Relaxed structures: R-3m MgB9N(0001) on R-3c LaAlO3(0001)

2 cells of MgB9N(0001) on 2 of LaAlO3(0001), with [1-210] along [2-1-10]; the film is strained by −2.3% and −2.3% in the plane and +1.4% along its normal. The learned potential PET-MAD placed the film on the substrate, for up to three pairs of terminations. DFT then relaxed up to 6 Å on each side of the interface, with the rest of the substrate held and the rest of the film rigid, and the same atoms of each slab alone.

The strained slab of R-3m MgB9N(0001) alone (108 B, 12 Mg and 12 N atoms), relaxed in r2SCAN+rVV10:
132
Lattice="-2.6748 4.6329 0 -8.0244 -4.6329 0 0 0 32" pbc="T T F"
B -5.2 1.044 6.419
Mg -9.364 -1.36 6.614
Mg -3.173 -0.872 6.601
B -8.036 -3.682 6.685
B -0.831 -0.443 6.682
B -1.628 0.939 6.682
B -5.739 -0.298 6.936
B -6.631 1.249 6.936
B -6.978 -3.071 7.83
B -6.111 -1.55 7.933
B -2.653 1.505 7.899
B -7.902 1.553 7.932
B -3.527 3.02 7.9
B -4.415 1.497 7.972
N -8.838 -1.056 8.604
N -3.48 -1.052 8.666
B -7.569 -1.763 8.923
B -8.815 0.397 8.923
B -4.727 -1.77 9.003
B -3.492 0.387 8.996
B -4.914 2.852 8.996
B -2.07 2.851 8.967
B -7.569 -3.413 9.548
B -6.164 -0.956 9.631
B -7.413 1.21 9.63
B -4.91 1.212 9.645
B -2.063 1.213 9.598
B -3.486 3.677 9.598
N -0.799 0.497 9.928
N -6.163 0.488 9.99
B -7.043 -2.1 10.627
B -8.843 1.021 10.626
B -2.609 2.541 10.638
B -5.296 -2.099 10.655
B -3.475 1.032 10.652
B -4.349 2.543 10.653
B -9.699 -1.554 11.928
B -7.975 -1.552 11.925
B -4.349 -1.554 11.928
B -8.828 -0.059 11.925
B -3.478 -0.059 11.925
B -5.3 3.081 11.925
Mg -6.162 0.489 12.031
Mg -0.812 0.489 12.031
Mg -6.165 -2.599 13.278
Mg -3.49 2.034 13.278
B -8.836 -2.053 13.38
B -9.697 -0.56 13.382
B -7.976 -0.553 13.384
B -4.348 -0.56 13.382
B -2.626 -0.553 13.384
B -6.161 2.58 13.38
B -8.835 -3.136 14.671
B -10.635 -0.017 14.673
B -7.035 -0.016 14.673
B -5.285 -0.017 14.673
B -1.685 -0.016 14.673
B -6.16 1.497 14.671
N -6.162 -2.599 15.351
N -3.487 2.034 15.351
B -7.412 -3.325 15.705
B -6.159 -1.153 15.707
B -7.584 1.313 15.704
B -4.737 1.308 15.705
B -2.235 1.313 15.704
B -3.484 3.48 15.707
B -8.837 -2.503 16.349
B -6.163 2.13 16.349
B -10.084 -0.335 16.351
B -7.582 -0.329 16.351
B -4.735 -0.335 16.351
B -2.233 -0.329 16.351
N -8.832 -1.056 16.704
N -3.483 -1.056 16.704
B -7.96 -3.638 17.383
B -6.158 -0.519 17.384
B -7.036 0.996 17.383
B -5.286 0.995 17.383
B -1.687 0.996 17.383
B -3.483 4.114 17.384
B -7.024 -3.098 18.675
B -6.153 -1.603 18.673
B -7.975 1.537 18.672
B -4.349 1.535 18.675
B -2.626 1.537 18.672
B -3.478 3.03 18.673
Mg -8.837 -1.056 18.779
Mg -3.487 -1.055 18.779
Mg -6.165 0.49 20.026
Mg -0.815 0.49 20.026
B -7.022 -2.105 20.13
B -5.301 -2.098 20.132
B -8.836 1.036 20.128
B -3.486 1.036 20.128
B -4.348 2.528 20.13
B -2.626 2.535 20.132
B -9.707 -1.558 21.413
B -7.962 -1.559 21.413
B -4.357 -1.558 21.413
B -8.833 -0.048 21.413
B -3.484 -0.048 21.413
B -5.287 3.073 21.413
N -6.16 0.488 22.107
N -0.81 0.488 22.107
B -8.835 -2.697 22.462
B -10.255 -0.234 22.463
B -7.413 -0.236 22.464
B -4.906 -0.234 22.463
B -2.063 -0.236 22.464
B -6.16 1.936 22.462
B -7.418 -1.875 23.084
B -4.902 -1.874 23.082
B -8.835 0.58 23.084
B -3.486 0.58 23.084
B -4.743 2.758 23.084
B -2.227 2.759 23.082
N -6.159 -2.601 23.377
N -3.484 2.032 23.377
B -8.835 -2.052 24.163
B -9.7 -0.557 24.166
B -7.972 -0.558 24.163
B -4.351 -0.557 24.166
B -2.622 -0.558 24.163
B -6.16 2.581 24.163
B -6.167 1.409 25.345
B -0.817 1.409 25.345
B -6.967 0.023 25.36
B -5.367 0.025 25.351
B -1.618 0.023 25.36
B -0.017 0.025 25.351
Mg -6.151 -2.6 25.453
Mg -3.476 2.033 25.453
